Relaxed structures: P63/mmc Zr(0001) on I4/mmm ZrH2(101)

13 cells of Zr(0001) on 12 of ZrH2(101), with [4-510] along [3-1-3]; the film is strained by +1.7% and −0.7% in the plane and −0.4% along its normal. The learned potential PET-MAD placed the film on the substrate, for up to three pairs of terminations. DFT then relaxed up to 6 Å on each side of the interface, with the rest of the substrate held and the rest of the film rigid, and the same atoms of each slab alone.

The interface (H96Zr113), relaxed in r2SCAN+rVV10:
209
Lattice="-6.2946 5.9639 0 -7.391 -11.9277 0 0 0 35.84" pbc="T T F"
H -11.273 -7.457 6.877
H -7.943 -7.457 6.877
H -12.755 -4.475 6.877
H -9.425 -4.475 6.877
H -6.095 -4.475 6.877
H -10.908 -1.493 6.877
H -7.578 -1.493 6.877
H -4.248 -1.493 6.877
H -9.06 1.489 6.877
H -5.73 1.489 6.877
H -2.4 1.489 6.877
H -7.212 4.47 6.877
Zr -8.094 -9.432 7.742
Zr -12.907 -6.45 7.742
Zr -9.576 -6.45 7.742
Zr -6.247 -6.45 7.742
Zr -11.059 -3.468 7.742
Zr -7.729 -3.468 7.742
Zr -4.399 -3.468 7.742
Zr -9.211 -0.486 7.742
Zr -5.881 -0.486 7.742
Zr -2.551 -0.486 7.742
Zr -7.363 2.496 7.742
Zr -4.033 2.496 7.742
H -9.774 -8.393 8.401
H -6.444 -8.393 8.401
H -11.256 -5.411 8.401
H -7.926 -5.411 8.401
H -4.596 -5.411 8.401
H -9.409 -2.43 8.401
H -6.079 -2.43 8.401
H -2.749 -2.43 8.401
H -7.561 0.552 8.401
H -4.231 0.552 8.401
H -0.901 0.552 8.401
H -5.713 3.534 8.401
H -8.32 -9.294 9.77
H -13.133 -6.312 9.77
H -9.803 -6.312 9.77
H -6.473 -6.312 9.77
H -11.285 -3.33 9.77
H -7.955 -3.33 9.77
H -4.625 -3.33 9.77
H -9.437 -0.348 9.77
H -6.107 -0.348 9.77
H -2.777 -0.348 9.77
H -7.59 2.634 9.77
H -4.259 2.634 9.77
Zr -9.993 -8.256 10.528
Zr -6.663 -8.256 10.528
Zr -11.475 -5.274 10.528
Zr -8.145 -5.274 10.528
Zr -4.815 -5.274 10.528
Zr -9.627 -2.292 10.528
Zr -6.298 -2.292 10.528
Zr -2.967 -2.292 10.528
Zr -7.78 0.69 10.528
Zr -4.45 0.69 10.528
Zr -1.12 0.69 10.528
Zr -5.932 3.672 10.528
H -6.845 -10.207 11.21
H -11.657 -7.225 11.21
H -8.327 -7.225 11.21
H -4.997 -7.224 11.21
H -9.809 -4.243 11.21
H -6.479 -4.243 11.21
H -3.149 -4.243 11.21
H -7.961 -1.261 11.21
H -4.631 -1.261 11.21
H -1.301 -1.261 11.21
H -6.114 1.721 11.21
H -2.784 1.721 11.21
H -10.199 -8.124 12.596
H -6.876 -8.125 12.595
H -11.691 -5.159 12.59
H -8.373 -5.144 12.591
H -5.035 -5.138 12.59
H -9.843 -2.154 12.588
H -6.51 -2.155 12.587
H -3.179 -2.166 12.588
H -7.982 0.832 12.589
H -4.646 0.816 12.597
H -1.33 0.828 12.586
H -6.146 3.802 12.595
Zr -7.066 -10.069 13.284
Zr -11.881 -7.102 13.295
Zr -8.547 -7.083 13.293
Zr -5.224 -7.077 13.284
Zr -10.052 -4.095 13.274
Zr -6.722 -4.101 13.27
Zr -3.378 -4.109 13.283
Zr -8.19 -1.106 13.275
Zr -4.846 -1.129 13.288
Zr -1.537 -1.109 13.266
Zr -6.316 1.858 13.279
Zr -3.002 1.867 13.298
H -8.708 -9.039 14.002
H -13.533 -6.07 13.979
H -10.212 -6.063 13.982
H -6.871 -6.05 13.993
H -11.691 -3.072 14.002
H -8.369 -3.069 13.964
H -5.041 -3.094 13.979
H -9.85 -0.098 13.997
H -6.492 -0.093 13.975
H -3.177 -0.093 13.991
H -7.978 2.881 13.954
H -4.653 2.87 14.012
H -10.131 -4.053 15.333
H -6.888 -4.048 15.349
H -3.531 -3.969 15.342
H -1.632 -1.08 15.322
H -7.169 -9.972 15.376
H -12.028 -7.062 15.388
H -8.721 -7.003 15.354
H -5.353 -6.986 15.368
H -4.933 -1.051 15.37
H -8.336 -0.975 15.36
H -6.437 1.933 15.361
H -3.128 1.937 15.384
Zr -8.138 2.952 16.041
Zr -8.852 -8.905 16.103
Zr -10.363 -5.98 16.09
Zr -7.09 -6.026 16.084
Zr -3.707 -5.86 16.08
Zr -11.714 -3.017 16.095
Zr -8.524 -2.955 16.052
Zr -5.209 -2.991 16.079
Zr -6.607 -0.022 16.078
Zr -3.224 -0.049 16.102
Zr -4.808 2.922 16.131
Zr -6.303 5.932 16.084
H -6.843 -1.964 16.703
H -1.598 1.067 16.744
H -7.086 -7.985 16.788
H -11.989 -5.002 16.792
H -5.44 -4.965 16.823
H -10.101 -1.857 16.83
H -8.219 1.043 16.833
H -6.516 3.979 16.815
H -8.719 -4.92 16.864
H -3.473 -2.067 16.929
H -4.881 0.883 16.876
H -10.461 -7.908 17.059
Zr -6.57 -8.331 18.831
Zr -9.23 -7.145 18.841
Zr -12.223 -5.59 18.811
Zr -6.289 -5.028 18.804
Zr -9.435 -4.074 18.761
Zr -3.827 -3.226 18.805
Zr -6.97 -1.973 18.752
Zr -1.104 -1.504 18.767
Zr -9.993 -1.05 18.848
Zr -4.547 -0.071 18.833
Zr -7.352 1.243 18.81
Zr -1.652 1.452 18.786
Zr -4.446 3.115 19.008
Zr -8.394 -5.322 21.34
Zr -11.422 -3.871 21.285
Zr -5.743 -3.397 21.336
Zr -3.057 -1.599 21.309
Zr -9.154 1.096 21.287
Zr -6.471 2.935 21.345
Zr -8.184 -8.56 21.366
Zr -11.127 -7.056 21.366
Zr -5.516 -6.664 21.376
Zr -8.762 -2.113 21.355
Zr -6.145 -0.233 21.373
Zr -0.384 0.204 21.353
Zr -3.402 1.591 21.395
Zr -8.97 -10.256 23.916
Zr -6.296 -8.421 23.916
Zr -9.286 -7.045 23.916
Zr -12.276 -5.669 23.916
Zr -6.612 -5.21 23.916
Zr -9.602 -3.834 23.916
Zr -3.938 -3.375 23.916
Zr -6.928 -1.999 23.916
Zr -1.264 -1.54 23.916
Zr -9.917 -0.622 23.916
Zr -4.254 -0.164 23.916
Zr -7.243 1.213 23.916
Zr -4.569 3.048 23.916
Zr -8.15 -8.534 26.519
Zr -11.14 -7.158 26.519
Zr -5.476 -6.699 26.519
Zr -8.466 -5.323 26.519
Zr -11.456 -3.947 26.519
Zr -5.792 -3.488 26.519
Zr -8.781 -2.112 26.519
Zr -3.118 -1.653 26.519
Zr -6.107 -0.277 26.519
Zr -0.444 0.182 26.519
Zr -9.097 1.1 26.519
Zr -3.433 1.558 26.519
Zr -6.423 2.935 26.519
Zr -8.95 -10.241 28.937
Zr -6.276 -8.406 28.937
Zr -9.266 -7.03 28.937
Zr -12.255 -5.654 28.937
Zr -6.592 -5.195 28.937
Zr -9.581 -3.819 28.937
Zr -3.918 -3.36 28.937
Zr -6.907 -1.984 28.937
Zr -1.244 -1.525 28.937
Zr -9.897 -0.607 28.937
Zr -4.233 -0.149 28.937
Zr -7.223 1.228 28.937
Zr -4.549 3.063 28.937

The strained slab of P63/mmc Zr(0001) alone (Zr65), relaxed in r2SCAN+rVV10:
65
Lattice="-6.2946 5.9639 0 -7.391 -11.9277 0 0 0 23.04" pbc="T T F"
Zr -8.923 -10.346 6.495
Zr -6.25 -8.509 6.495
Zr -9.239 -7.134 6.496
Zr -12.23 -5.758 6.495
Zr -6.565 -5.299 6.495
Zr -9.555 -3.922 6.494
Zr -3.892 -3.463 6.494
Zr -6.882 -2.088 6.497
Zr -1.218 -1.63 6.497
Zr -9.871 -0.712 6.497
Zr -4.207 -0.252 6.495
Zr -7.196 1.124 6.494
Zr -4.523 2.958 6.496
Zr -8.101 -8.603 8.9
Zr -11.091 -7.226 8.899
Zr -5.428 -6.766 8.901
Zr -8.416 -5.39 8.899
Zr -11.406 -4.014 8.898
Zr -5.741 -3.556 8.899
Zr -8.733 -2.18 8.901
Zr -3.069 -1.721 8.9
Zr -6.058 -0.344 8.899
Zr -0.394 0.114 8.9
Zr -9.047 1.032 8.897
Zr -3.383 1.49 8.899
Zr -6.374 2.866 8.901
Zr -8.929 -10.332 11.519
Zr -6.255 -8.498 11.519
Zr -9.244 -7.121 11.519
Zr -12.234 -5.745 11.519
Zr -6.57 -5.286 11.519
Zr -9.56 -3.91 11.519
Zr -3.896 -3.451 11.519
Zr -6.886 -2.075 11.519
Zr -1.222 -1.616 11.519
Zr -9.875 -0.699 11.519
Zr -4.212 -0.24 11.519
Zr -7.201 1.136 11.519
Zr -4.527 2.971 11.519
Zr -8.109 -8.611 14.121
Zr -11.098 -7.234 14.121
Zr -5.435 -6.775 14.121
Zr -8.424 -5.399 14.121
Zr -11.414 -4.023 14.121
Zr -5.75 -3.564 14.121
Zr -8.74 -2.188 14.121
Zr -3.076 -1.729 14.121
Zr -6.066 -0.353 14.121
Zr -0.402 0.106 14.121
Zr -9.055 1.023 14.121
Zr -3.392 1.482 14.121
Zr -6.381 2.858 14.121
Zr -8.908 -10.318 16.54
Zr -6.234 -8.483 16.54
Zr -9.224 -7.106 16.54
Zr -12.213 -5.73 16.54
Zr -6.55 -5.271 16.54
Zr -9.54 -3.895 16.54
Zr -3.876 -3.436 16.54
Zr -6.865 -2.06 16.54
Zr -1.202 -1.601 16.54
Zr -9.855 -0.684 16.54
Zr -4.191 -0.225 16.54
Zr -7.181 1.151 16.54
Zr -4.507 2.986 16.54
